Relaxed structures from a DFT study of Cu on Te's site in free-standing monolayer 2H-MoTe2

They can include metastable forms and reference structures, such as a clean host or a free molecule. Learned potentials proposed many of the starting structures, and made any amorphous part.

A slab (CuMo36Te71, charge -2, net moment 1 μB), relaxed in rev-vdW-DF2:
108
Lattice="21.2289 0 0 -10.6145 18.3848 0 0 0 20" pbc="T T F"
Te 1.785 5.179 8.125
Te 8.795 17.311 8.127
Te 0.014 2.032 8.182
Te 3.546 2.045 8.18
Te 7.079 2.043 8.237
Te 14.157 2.036 8.24
Te 17.69 2.022 8.175
Te -1.753 5.127 8.167
Te 5.302 5.108 8.247
Te -3.531 8.174 8.239
Te 0.002 8.203 8.225
Te 3.544 8.197 8.229
Te -1.773 11.25 8.239
Te 1.764 11.254 8.233
Te -7.073 14.293 8.236
Te -3.539 14.301 8.243
Te -0.008 14.306 8.248
Te 3.521 14.296 8.233
Te 7.058 14.28 8.229
Te 10.611 14.298 8.245
Te -8.837 17.345 8.171
Te 5.285 17.348 8.226
Te -5.308 17.363 8.234
Te -1.771 17.365 8.244
Te 1.757 17.361 8.24
Te 10.617 2.043 8.265
Te 8.849 5.104 8.261
Te 12.397 5.101 8.264
Te 15.949 5.092 8.257
Te 7.08 8.171 8.252
Te 10.622 8.165 8.272
Te 14.164 8.161 8.262
Te -5.305 11.232 8.264
Te 5.303 11.237 8.254
Te 8.846 11.229 8.252
Te 12.388 11.23 8.259
Mo -1.768 3.079 9.938
Mo 1.796 3.187 9.918
Mo 10.54 18.287 9.915
Mo 3.517 0.004 10.009
Mo 7.077 0.001 10.047
Mo 5.293 3.043 10.029
Mo 15.952 3.023 10.035
Mo -3.485 6.125 10.034
Mo 0.034 6.134 9.995
Mo 3.5 6.15 10.022
Mo -1.769 9.212 10.043
Mo 1.774 9.219 10.037
Mo -8.832 15.339 10.027
Mo -5.306 15.318 10.046
Mo 5.289 15.304 10.038
Mo 8.809 15.338 10.021
Mo 3.525 18.376 10.044
Mo 7.094 18.351 9.997
Mo 8.835 3.06 10.064
Mo 12.401 3.057 10.066
Mo 7.075 6.132 10.057
Mo 10.623 6.116 10.073
Mo 14.173 6.117 10.065
Mo -5.293 9.181 10.065
Mo 5.307 9.192 10.057
Mo 8.842 9.192 10.068
Mo 12.398 9.19 10.072
Mo -7.077 12.264 10.063
Mo -3.53 12.266 10.059
Mo -0.003 12.261 10.052
Mo 3.524 12.265 10.052
Mo 7.076 12.256 10.056
Mo 10.612 12.251 10.056
Mo -1.777 15.326 10.056
Mo 1.765 15.323 10.052
Mo -0.004 18.374 10.06
Cu 0.076 1.989 11.355
Te 17.801 2.013 11.805
Te 3.426 2.065 11.793
Te -1.687 5.038 11.811
Te 1.73 5.079 11.836
Te 5.267 5.096 11.825
Te 15.981 5.074 11.837
Te 0.007 8.159 11.822
Te 10.605 14.335 11.823
Te -8.916 17.437 11.799
Te -5.341 17.381 11.832
Te 5.325 17.365 11.823
Te 8.859 17.407 11.832
Te 7.042 2.039 11.86
Te 10.616 2.038 11.864
Te 14.19 2.028 11.86
Te 8.835 5.101 11.872
Te 12.405 5.096 11.875
Te -3.507 8.149 11.858
Te 3.521 8.166 11.85
Te 7.067 8.167 11.871
Te 10.619 8.168 11.872
Te 14.173 8.158 11.875
Te -5.301 11.236 11.863
Te -1.766 11.237 11.865
Te 1.764 11.239 11.862
Te 5.3 11.239 11.858
Te 8.844 11.243 11.87
Te 12.384 11.245 11.871
Te -7.089 14.327 11.859
Te -3.547 14.309 11.866
Te -0.005 14.303 11.858
Te 3.534 14.303 11.862
Te 7.074 14.315 11.851
Te -1.782 17.367 11.866
Te 1.771 17.362 11.866
